Relaxed point defects in TiO2 (P42/mnm)

Each is one defect in a periodic cell, named by the atoms that it adds and removes. Nearby atoms may have rearranged, and its site needn't be the most stable one. Unless it was free, the lattice is the bulk crystal's, which may come from another functional.

One Ti vacancy (O64Ti31, net moment 2 μB), relaxed in r2SCAN:
95
Lattice="0 9.1936 -5.9073 9.1936 0 -5.9073 0 -9.1936 -5.9073" pbc="T T T"
O 8.275 0.918 -16.132
O 7.83 -1.388 -14.779
Ti 9.007 0.186 -14.652
O 8.288 -3.676 -13.281
Ti 6.86 -2.29 -13.297
O 5.477 -0.887 -13.283
O 3.67 0.909 -13.273
Ti 6.801 2.391 -13.262
O 8.284 5.523 -13.273
O 8.242 0.951 -13.242
O 7.797 -5.998 -11.808
Ti 4.761 -4.762 -11.81
O 6.006 -3.213 -11.813
O 3.168 -1.401 -11.793
O 7.782 -1.374 -11.808
Ti 4.564 0.003 -11.812
O 5.961 1.438 -11.813
O 7.755 3.232 -11.813
Ti 9.19 4.629 -11.812
Ti 7.006 -7.006 -10.354
O 3.749 -3.75 -10.361
O 3.678 0.919 -10.355
O 8.244 0.949 -10.372
Ti 2.24 2.298 -10.375
Ti 6.803 2.39 -10.35
O 5.452 3.741 -10.368
O 8.274 5.515 -10.355
Ti 6.895 6.953 -10.375
O 5.518 -5.518 -10.311
O 8.292 -3.674 -10.337
Ti 2.503 -2.504 -10.343
Ti 6.866 -2.276 -10.317
O 5.473 -0.888 -10.334
O 3.656 5.537 -10.289
Ti 4.591 -9.122 -8.855
O 3.204 -5.978 -8.889
Ti 9.121 -4.591 -8.855
O 5.978 -3.205 -8.889
O 1.349 -3.109 -8.92
O 3.108 -1.35 -8.92
Ti 4.586 0.076 -8.863
Ti 9 0.193 -8.919
O 1.388 1.363 -8.871
O 5.942 1.438 -8.891
O 7.755 3.251 -8.891
Ti 4.633 4.56 -8.902
Ti 9.117 4.606 -8.863
O 5.959 -7.768 -8.83
O 7.767 -5.96 -8.83
Ti 4.649 -4.65 -8.826
O 7.801 -1.378 -8.85
O 3.196 3.219 -8.824
O 5.974 5.997 -8.824
O 1.377 6.05 -8.81
O 3.143 7.816 -8.81
O 8.227 0.965 -7.51
O 0.889 -5.442 -7.41
O 3.653 -3.654 -7.438
Ti 2.226 -2.227 -7.435
O 0.86 -0.861 -7.381
O 5.442 -0.889 -7.41
O 3.676 0.905 -7.373
Ti 2.289 2.333 -7.39
O 0.886 3.716 -7.376
O 5.511 3.682 -7.41
Ti 2.489 6.704 -7.394
Ti 2.249 -6.875 -7.337
O 5.455 -5.455 -7.346
Ti 6.874 -2.25 -7.337
Ti 6.959 2.234 -7.348
O 3.742 5.451 -7.348
O 0.634 8.559 -6.01
O 1.432 -7.65 -5.905
O 3.192 -5.922 -5.906
Ti 0.014 -4.557 -5.902
Ti 4.439 -4.44 -5.911
O 1.383 -3.163 -5.906
O 5.921 -3.193 -5.906
O 3.162 -1.383 -5.906
O 7.65 -1.432 -5.905
Ti 0.048 -0.049 -5.879
Ti 4.557 -0.014 -5.902
O 1.374 1.411 -5.9
O 5.997 1.396 -5.901
O 3.213 3.187 -5.906
O 1.4 6.025 -5.885
O 0.886 -5.45 -4.401
Ti 2.232 -2.232 -4.396
O 0.865 -0.866 -4.405
O 5.449 -0.887 -4.401
O 3.674 0.901 -4.429
Ti 2.276 2.327 -4.41
O 0.887 3.72 -4.427
O 1.377 1.392 -2.942
O 0.866 -0.867 -1.27
